Relaxed structures: Fd-3m ZnAl2O4(110) on P-4m2 AlGaAs2(112) [zincblende (110)]

1 cell of ZnAl2O4(110) on 1 of AlGaAs2(112), with [1-10] along [1-10]; the film is strained by −0.7% and −0.9% in the plane and +0.7% along its normal. The learned potential PET-MAD placed the film on the substrate, for up to three pairs of terminations. DFT then relaxed up to 6 Å on each side of the interface, with the rest of the substrate held and the rest of the film rigid, and the same atoms of each slab alone.

The interface (39 Al, 22 As, 11 Ga, 56 O and 14 Zn atoms), relaxed in r2SCAN+rVV10:
142
Lattice="5.6511 0 0 0 8.0066 0 0 0 56" pbc="T T F"
As 4.044 1.961 6.993
As 4.072 5.956 7.003
Ga 5.232 3.949 7.679
Al 5.232 7.971 7.667
Al 2.84 5.964 9.127
Ga 2.84 1.949 9.152
As 1.417 7.957 9.237
As 1.424 3.96 9.251
As 4.22 1.963 11.219
Al 5.641 3.962 11.247
As 4.205 5.951 11.2
Ga 5.63 7.954 11.245
Al 2.825 1.95 13.228
As 1.413 3.95 13.226
Ga 2.825 5.953 13.228
As 1.413 7.957 13.23
As 4.238 1.955 15.227
Ga 0 3.959 15.229
As 4.238 5.963 15.232
Al 0 7.962 15.229
Ga 2.825 1.965 17.231
As 1.413 3.969 17.233
Al 2.825 5.968 17.231
As 1.413 7.968 17.229
As 4.238 1.974 19.235
Al 0 3.974 19.233
As 4.238 5.973 19.23
Ga 0 7.977 19.233
Al 2.825 1.98 21.234
As 1.413 3.979 21.232
Ga 2.825 5.983 21.234
As 1.413 7.987 21.236
As 4.238 1.973 23.224
Ga 5.638 3.983 23.216
Al 0.005 7.986 23.238
As 4.228 5.993 23.256
As 1.401 3.966 25.199
As 1.43 7.995 25.243
Ga 2.878 2.004 25.266
Al 2.809 5.959 25.266
Ga 5.455 0.201 27.046
Al 5.55 3.944 27.116
As 4.004 2.06 27.415
As 4.116 5.979 27.371
O 0.907 4.397 28.53
O 0.802 7.967 28.847
Al 0.776 6.104 28.929
Zn 3.663 5.164 29.94
Zn 0.891 3.146 30.045
Al 2.171 0.222 30.244
O 2.36 1.968 30.215
O 2.113 6.316 30.158
Al 5.198 0.218 30.312
O 5.056 1.974 30.262
O 5.226 6.297 30.267
O 3.676 0.194 31.291
Al 3.688 2.208 31.433
O 0.882 0.002 31.518
O 3.689 4.087 31.621
Al 0.871 6.134 31.642
O 0.874 4.274 31.703
Zn 0.87 1.227 33.042
O 2.464 2.272 32.972
O 4.925 2.272 32.977
Al 2.288 4.146 32.966
Al 5.103 4.147 32.962
O 2.139 6.046 33.003
O 5.258 6.047 33.015
Zn 3.697 7.178 32.979
O 3.697 4.056 34.237
O 0.871 4.259 34.239
Al 3.696 2.155 34.41
Al 0.871 6.159 34.409
O 0.871 0.053 34.581
O 3.696 0.255 34.58
Al 2.284 0.154 35.843
Al 5.109 0.153 35.843
O 2.448 2.06 35.843
O 4.946 2.057 35.843
Zn 0.87 3.173 35.844
Zn 3.696 5.141 35.843
O 2.12 6.257 35.844
O 5.273 6.255 35.844
O 0.871 0.052 37.106
O 3.696 0.256 37.107
Al 3.697 2.156 37.277
Al 0.871 6.159 37.278
O 3.697 4.057 37.449
O 0.87 4.258 37.449
Zn 0.87 1.138 38.711
O 2.447 2.252 38.712
O 4.945 2.254 38.712
Al 2.284 4.156 38.712
Al 5.109 4.158 38.712
O 2.12 6.06 38.712
O 5.274 6.063 38.712
Zn 3.696 7.176 38.712
O 3.697 4.056 39.974
O 0.871 4.259 39.975
Al 3.696 2.155 40.147
Al 0.871 6.159 40.146
O 0.871 0.053 40.318
O 3.696 0.255 40.317
Al 2.284 0.154 41.58
Al 5.109 0.153 41.58
O 2.448 2.06 41.58
O 4.946 2.057 41.58
Zn 0.87 3.173 41.581
Zn 3.696 5.141 41.58
O 2.12 6.257 41.581
O 5.273 6.255 41.581
O 0.871 0.052 42.843
O 3.696 0.256 42.844
Al 3.697 2.156 43.014
Al 0.871 6.159 43.015
O 3.697 4.057 43.186
O 0.87 4.258 43.186
Zn 0.87 1.23 44.382
O 2.464 2.261 44.447
O 4.928 2.262 44.448
O 2.148 6.055 44.419
O 5.243 6.055 44.42
Al 2.27 4.13 44.455
Al 5.122 4.13 44.455
Zn 3.696 7.22 44.463
O 3.696 4.049 45.725
O 0.871 4.296 45.736
Al 0.87 6.143 45.775
O 0.87 0.007 45.9
Al 3.696 2.205 46.026
O 3.697 0.241 46.174
Zn 3.694 5.243 47.133
Al 2.15 0.283 47.179
Al 5.243 0.284 47.182
O 2.344 2.032 47.247
O 5.049 2.033 47.247
O 2.187 6.351 47.247
O 5.204 6.348 47.252
Zn 0.872 3.221 47.708
Al 0.873 6.172 48.483
O 0.872 7.986 48.529
O 0.88 4.585 49.027

The strained slab of Fd-3m ZnAl2O4(110) alone (28 Al, 56 O and 14 Zn atoms), relaxed in r2SCAN+rVV10:
98
Lattice="5.6511 0 0 0 8.0066 0 0 0 34.56" pbc="T T F"
O 0.871 4.599 6.971
Al 0.869 6.189 7.505
O 0.869 8 7.456
Zn 0.869 3.243 8.295
O 2.341 2.05 8.747
O 5.047 2.05 8.746
O 2.182 6.363 8.747
O 5.206 6.363 8.746
Al 2.146 0.303 8.804
Al 5.242 0.303 8.804
Zn 3.694 5.26 8.856
O 3.694 0.258 9.816
Al 3.694 2.22 9.965
O 0.868 0.024 10.084
Al 0.868 6.158 10.207
O 3.694 4.066 10.266
O 0.868 4.306 10.252
O 2.462 2.275 11.542
O 4.926 2.275 11.542
Al 2.268 4.144 11.537
Al 5.12 4.144 11.537
Zn 3.694 7.231 11.524
Zn 0.868 1.24 11.607
O 2.144 6.068 11.568
O 5.244 6.068 11.568
O 3.694 4.069 12.806
O 0.868 4.272 12.807
Al 3.694 2.168 12.978
Al 0.869 6.172 12.977
O 0.869 0.066 13.149
O 3.693 0.268 13.148
Al 2.281 0.167 14.412
Al 5.106 0.166 14.411
O 2.446 2.073 14.411
O 4.943 2.07 14.411
Zn 0.868 3.186 14.412
Zn 3.693 5.154 14.411
O 2.117 6.27 14.412
O 5.271 6.268 14.412
O 0.869 0.065 15.674
O 3.693 0.269 15.675
Al 3.694 2.169 15.845
Al 0.868 6.171 15.846
O 3.694 4.069 16.017
O 0.868 4.271 16.017
Zn 0.868 1.151 17.279
O 2.445 2.265 17.281
O 4.943 2.267 17.28
Al 2.281 4.169 17.28
Al 5.107 4.17 17.28
O 2.118 6.073 17.28
O 5.271 6.076 17.28
Zn 3.693 7.189 17.28
O 3.694 4.069 18.543
O 0.868 4.272 18.544
Al 3.694 2.168 18.715
Al 0.869 6.172 18.714
O 0.869 0.066 18.886
O 3.693 0.268 18.886
Al 2.281 0.167 20.149
Al 5.106 0.166 20.148
O 2.446 2.073 20.148
O 4.943 2.07 20.148
Zn 0.868 3.186 20.149
Zn 3.693 5.154 20.148
O 2.117 6.27 20.149
O 5.271 6.268 20.149
O 0.869 0.065 21.411
O 3.693 0.269 21.412
Al 3.694 2.169 21.582
Al 0.868 6.171 21.583
O 3.694 4.069 21.754
O 0.868 4.271 21.754
Zn 0.868 1.242 22.951
O 2.462 2.274 23.016
O 4.925 2.275 23.016
Al 2.268 4.143 23.023
Al 5.12 4.143 23.023
O 2.146 6.068 22.988
O 5.24 6.068 22.988
Zn 3.693 7.232 23.032
O 3.694 4.062 24.293
O 0.868 4.309 24.304
Al 0.867 6.156 24.343
O 0.867 0.02 24.469
Al 3.693 2.218 24.595
O 3.695 0.254 24.743
Al 2.147 0.296 25.747
Zn 3.692 5.256 25.701
Al 5.241 0.296 25.75
O 2.341 2.045 25.815
O 5.046 2.046 25.815
O 2.185 6.364 25.815
O 5.202 6.361 25.82
Zn 0.869 3.234 26.276
Al 0.87 6.185 27.051
O 0.869 7.999 27.097
O 0.877 4.598 27.595
